Relaxed crystal structures

BaNi2P3 (Cmcm), relaxed in r2SCAN:
{"group": "Cmcm", "cell": {"a": 7.266, "b": 11.329, "c": 5.652}, "sites": [["Ba", "4c", 0, 0.2159, 0.25], ["Ni", "8e", 0.3231, 0, 0], ["P", "4c", 0, 0.5949, 0.25], ["P", "8g", 0.1452, 0.9033, 0.25]]}

Ba4P (Fdd2), relaxed in r2SCAN:
{"group": "Fdd2", "cell": {"a": 15.318, "b": 15.532, "c": 9.254}, "sites": [["Ba", "16b", 0.1204, 0.0887, 0], ["Ba", "16b", 0.1183, 0.0889, 0.4859], ["P", "8a", 0, 0, 0.2295]]}

Ba4P (R-3m), relaxed in r2SCAN:
{"group": "R-3m", "cell": {"a": 4.676, "c": 46.143}, "sites": [["P", "3a", 0, 0, 0], ["Ba", "6c", 0, 0, 0.37], ["Ba", "6c", 0, 0, 0.1255]]}

BaNi8P4 (I4/m), relaxed in r2SCAN:
{"group": "I4/m", "cell": {"a": 9.838, "c": 3.619}, "sites": [["Ba", "2a", 0, 0, 0], ["Ni", "8h", 0.0126, 0.3672, 0], ["Ni", "8h", 0.2357, 0.6562, 0], ["P", "8h", 0.2277, 0.4212, 0]]}
